Relaxed crystal structures

CuGa3O5 (P4/nmm), relaxed in r2SCAN:
{"group": "P4/nmm", "origin": 2, "cell": {"a": 6.4, "c": 4.903}, "sites": [["Cu", "2a", 0.75, 0.25, 0], ["Ga", "2c", 0.25, 0.25, 0.114], ["Ga", "4e", 0, 0, 0.5], ["O", "2c", 0.25, 0.25, 0.7425], ["O", "8i", 0.25, 0.5289, 0.2904]]}

CuGa3O5 (C2/m), relaxed in r2SCAN:
{"group": "C2/m", "cell": {"a": 21.84, "b": 3.016, "c": 5.927, "beta": 89.37}, "sites": [["Cu", "4i", 0.2026, 0.5, 0.9447], ["Ga", "4i", 0.05, 0, 0.7413], ["Ga", "4i", 0.0854, 0.5, 0.2296], ["Ga", "4i", 0.1926, 0, 0.4424], ["O", "4i", -0.0021, 0.5, 0.269], ["O", "4i", 0.0851, 0, 0.0217], ["O", "4i", 0.0985, 0, 0.4789], ["O", "4i", 0.1745, 0.5, 0.2399], ["O", "4i", 0.2161, 0.5, 0.6385]]}

CuGa3O5 (P63/mmc), relaxed in r2SCAN:
{"group": "P6_3/mmc", "cell": {"a": 3.088, "c": 23.273}, "sites": [["Cu", "2a", 0, 0, 0], ["O", "4e", 0, 0, 0.0792], ["Ga", "4f", "1/3", "2/3", 0.1207], ["O", "4f", "2/3", "1/3", 0.1629], ["Ga", "2d", "2/3", "1/3", 0.25], ["O", "2c", "1/3", "2/3", 0.25]]}

CuGa3O5 (P63mc), relaxed in r2SCAN:
{"group": "P6_3mc", "cell": {"a": 3.056, "c": 23.997}, "sites": [["Cu", "2b", "1/3", "2/3", 0], ["Ga", "2a", 0, 0, 0.1176], ["Ga", "2a", 0, 0, 0.3761], ["Ga", "2b", "1/3", "2/3", 0.7438], ["O", "2a", 0, 0, 0.2439], ["O", "2b", "1/3", "2/3", 0.077], ["O", "2b", "1/3", "2/3", 0.659], ["O", "2b", "1/3", "2/3", 0.8284], ["O", "2b", "1/3", "2/3", 0.9236]]}

CuGa3O5 (P-6m2), no spin, relaxed in r2SCAN:
{"group": "P-6m2", "cell": {"a": 3.088, "c": 11.637}, "sites": [["Cu", "1a", 0, 0, 0], ["Ga", "1d", "1/3", "2/3", 0.5], ["Ga", "2i", "2/3", "1/3", 0.2413], ["O", "1f", "2/3", "1/3", 0.5], ["O", "2g", 0, 0, 0.1585], ["O", "2h", "1/3", "2/3", 0.3258]]}

CuGa3O5 (P21/m), relaxed in r2SCAN:
{"group": "P2_1/m", "cell": {"a": 43.538, "b": 3.015, "c": 5.888, "beta": 90.33}, "sites": [["Ga", "2e", 0.0427, 0.25, 0.6253], ["Ga", "2e", 0.025, 0.75, 0.139], ["O", "2e", 0.0693, 0.75, 0.1177], ["O", "2e", 0.0232, 0.25, 0.3474], ["O", "2e", 0.0209, 0.25, 0.8987], ["Ga", "2e", 0.0933, 0.25, 0.126], ["Ga", "2e", 0.1111, 0.75, 0.6121], ["O", "2e", 0.0668, 0.75, 0.6336], ["O", "2e", 0.1129, 0.25, 0.4039], ["O", "2e", 0.1152, 0.25, 0.8531], ["Ga", "2e", 0.1791, 0.75, 0.3772], ["Ga", "2e", 0.1611, 0.25, 0.8897], ["O", "2e", 0.2053, 0.25, 0.8633], ["O", "2e", 0.1597, 0.75, 0.0988], ["O", "2e", 0.1569, 0.75, 0.6495], ["Ga", "2e", 0.2293, 0.75, 0.872], ["Ga", "2e", 0.2472, 0.25, 0.3618], ["O", "2e", 0.2031, 0.25, 0.3901], ["O", "2e", 0.2474, 0.75, 0.154], ["O", "2e", 0.2537, 0.75, 0.6125], ["Ga", "2e", 0.3012, 0.75, 0.5809], ["O", "2e", 0.2919, 0.25, 0.3795], ["O", "2e", 0.3135, 0.25, 0.7822], ["Cu", "2e", 0.3072, 0.25, 0.0886], ["Ga", "2e", 0.3584, 0.25, 0.6995], ["O", "2e", 0.371, 0.75, 0.9033], ["O", "2e", 0.3459, 0.75, 0.5017], ["Cu", "2e", 0.3584, 0.75, 0.2023], ["Ga", "2e", 0.415, 0.75, 0.8208], ["O", "2e", 0.4277, 0.25, 0.023], ["O", "2e", 0.4025, 0.25, 0.6188], ["Cu", "2e", 0.4151, 0.25, 0.321], ["Ga", "2e", 0.4717, 0.25, 0.9403], ["O", "2e", 0.4843, 0.75, 0.1425], ["O", "2e", 0.459, 0.75, 0.7383], ["Cu", "2e", 0.4717, 0.75, 0.4404]]}

CuGa3O5 (P-3m1), relaxed in r2SCAN:
{"group": "P-3m1", "cell": {"a": 5.885, "c": 25.495}, "sites": [["Ga", "2d", "2/3", "1/3", 0.0238], ["O", "2d", "1/3", "2/3", 0.0512], ["O", "6i", 0.8326, 0.1674, 0.0497], ["Ga", "6i", 0.1588, 0.8412, 0.0875], ["O", "2c", 0, 0, 0.1274], ["O", "6i", 0.4881, 0.5119, 0.1379], ["Ga", "2d", "2/3", "1/3", 0.159], ["Ga", "2d", "1/3", "2/3", 0.183], ["O", "2d", "2/3", "1/3", 0.2336], ["O", "6i", 0.1786, 0.8214, 0.2347], ["Ga", "2c", 0, 0, 0.2651], ["Ga", "6i", 0.5001, 0.4999, 0.2782], ["O", "2d", "1/3", "2/3", 0.3183], ["O", "6i", 0.8366, 0.1634, 0.3137], ["Cu", "2d", "1/3", "2/3", 0.3895], ["Cu", "6i", 0.8385, 0.1615, 0.3868], ["O", "2d", "1/3", "2/3", 0.4613], ["O", "6i", 0.8338, 0.1662, 0.4597], ["Ga", "1b", 0, 0, 0.5], ["Ga", "3f", 0.5, 0, 0.5]]}

CuGa3O5 (P21/m), relaxed in r2SCAN:
{"group": "P2_1/m", "cell": {"a": 5.09, "b": 5.885, "c": 25.453, "beta": 90.09}, "sites": [["Ga", "2e", 0.1774, 0.75, 0.025], ["O", "4f", 0.3407, 0.0077, 0.0498], ["O", "2e", 0.8406, 0.75, 0.0526], ["O", "2e", 0.8448, 0.25, 0.0484], ["Ga", "2e", 0.1813, 0.25, 0.0874], ["Ga", "4f", 0.6631, -0.0122, 0.0885], ["O", "4f", -0.0014, 0.0225, 0.1375], ["O", "2e", 0.5149, 0.75, 0.1341], ["O", "2e", 0.5391, 0.25, 0.1307], ["Ga", "2e", 0.1739, 0.75, 0.1567], ["Ga", "2e", 0.8261, 0.25, 0.1821], ["O", "2e", 0.1685, 0.75, 0.2316], ["O", "2e", 0.1397, 0.25, 0.2355], ["O", "4f", 0.6751, 0.0193, 0.2338], ["Ga", "4f", -0.0013, 0.0019, 0.2773], ["Ga", "2e", 0.4917, 0.25, 0.2763], ["Ga", "2e", 0.506, 0.75, 0.2676], ["O", "4f", 0.3356, -0.0068, 0.3135], ["O", "2e", 0.8284, 0.25, 0.318], ["O", "2e", 0.8286, 0.75, 0.3128], ["Cu", "4f", 0.3375, -0.0063, 0.3867], ["Cu", "2e", 0.8293, 0.25, 0.3893], ["Cu", "2e", 0.8253, 0.75, 0.3864], ["O", "4f", 0.3334, 0.0008, 0.4597], ["O", "2e", 0.833, 0.25, 0.4613], ["O", "2e", 0.8323, 0.75, 0.4595], ["Ga", "2c", 0, 0, 0.5], ["Ga", "2e", 0.499, 0.25, 0.5005]]}

CuGa3O5 (Pnma), relaxed in r2SCAN:
{"group": "Pnma", "cell": {"a": 5.928, "b": 3.015, "c": 21.836}, "sites": [["Cu", "4c", 0.4428, 0.75, 0.047], ["Ga", "4c", 0.2305, 0.25, 0.1999], ["Ga", "4c", 0.7158, 0.75, 0.1641], ["Ga", "4c", 0.9395, 0.25, 0.0574], ["O", "4c", 0.7342, 0.75, 0.252], ["O", "4c", 0.5081, 0.25, 0.1621], ["O", "4c", 0.9673, 0.25, 0.1528], ["O", "4c", 0.7373, 0.75, 0.0752], ["O", "4c", 0.1366, 0.75, 0.0342]]}

CuGa5O8 (P21/m), no spin, relaxed in r2SCAN:
{"group": "P2_1/m", "cell": {"a": 5.075, "b": 5.875, "c": 19.818, "beta": 95.02}, "sites": [["Ga", "2e", 0.1884, 0.75, 0.032], ["O", "4f", 0.3621, 0.0078, 0.0643], ["O", "2e", 0.8633, 0.75, 0.0678], ["O", "2e", 0.8655, 0.25, 0.0626], ["Ga", "2e", 0.2194, 0.25, 0.1131], ["Ga", "4f", 0.7016, -0.0123, 0.1143], ["O", "4f", 0.0574, 0.0225, 0.1776], ["O", "2e", 0.5735, 0.75, 0.1732], ["O", "2e", 0.5941, 0.25, 0.1686], ["Ga", "2e", 0.2417, 0.75, 0.2024], ["Ga", "2e", 0.9027, 0.25, 0.2351], ["O", "2e", 0.2694, 0.75, 0.2989], ["O", "2e", 0.2427, 0.25, 0.3041], ["O", "4f", 0.7758, 0.0201, 0.302], ["Ga", "4f", 0.1195, 0.0026, 0.3577], ["Ga", "2e", 0.6125, 0.25, 0.3575], ["Ga", "2e", 0.6217, 0.75, 0.3455], ["O", "4f", 0.4713, -0.0067, 0.4053], ["O", "2e", 0.9678, 0.25, 0.4113], ["O", "2e", 0.9634, 0.75, 0.4025], ["Cu", "2d", 0.5, 0, 0.5], ["Cu", "2e", 0.007, 0.25, 0.5037]]}

CuGa3O5 (P21), relaxed in r2SCAN:
{"group": "P2_1", "cell": {"a": 5.938, "b": 5.107, "c": 12.857, "beta": 90.28}, "sites": [["O", "2a", 0.6262, 0.0779, 0.0003], ["O", "2a", 0.1408, -0.0009, 0.0105], ["Ga", "2a", 0.8987, 0.1798, 0.0557], ["Ga", "2a", 0.4195, 0.8965, 0.0809], ["O", "2a", 0.8765, 0.1917, 0.1983], ["O", "2a", 0.3738, 0.1621, 0.1969], ["O", "2a", 0.6029, 0.7113, 0.1928], ["O", "2a", 0.1256, 0.6935, 0.2002], ["Ga", "2a", 0.6185, 0.0213, 0.2856], ["Ga", "2a", 0.1264, 0.0161, 0.2826], ["Ga", "2a", 0.875, 0.5309, 0.2704], ["Ga", "2a", 0.369, 0.5184, 0.2718], ["O", "2a", 0.6257, 0.3655, 0.3498], ["O", "2a", 0.1242, 0.3526, 0.3546], ["O", "2a", 0.8695, 0.8551, 0.3566], ["O", "2a", 0.3739, 0.8517, 0.3629], ["Cu", "2a", 0.6267, 0.3616, 0.4945], ["Cu", "2a", 0.1282, 0.3524, 0.4986]]}

CuGa3O5 (P21/m), relaxed in r2SCAN:
{"group": "P2_1/m", "cell": {"a": 5.905, "b": 3.016, "c": 21.928, "beta": 97.5}, "sites": [["Cu", "2e", 0.0861, 0.25, 0.0566], ["Cu", "2e", 0.751, 0.25, 0.8411], ["Ga", "2e", 0.081, 0.25, 0.4154], ["Ga", "2e", 0.3834, 0.25, 0.5494], ["Ga", "2e", 0.4112, 0.25, 0.9434], ["Ga", "2e", 0.5383, 0.25, 0.3141], ["Ga", "2e", 0.7624, 0.25, 0.1709], ["Ga", "2e", 0.9657, 0.25, 0.7215], ["O", "2e", 0.0279, 0.25, 0.8109], ["O", "2e", 0.2408, 0.25, 0.2772], ["O", "2e", 0.3734, 0.25, 0.0319], ["O", "2e", 0.379, 0.25, 0.4573], ["O", "2e", 0.4364, 0.25, 0.6379], ["O", "2e", 0.4504, 0.25, 0.8534], ["O", "2e", 0.7774, 0.25, 0.2662], ["O", "2e", 0.7981, 0.25, 0.0812], ["O", "2e", 0.8264, 0.25, 0.456], ["O", "2e", 0.9461, 0.25, 0.6329]]}
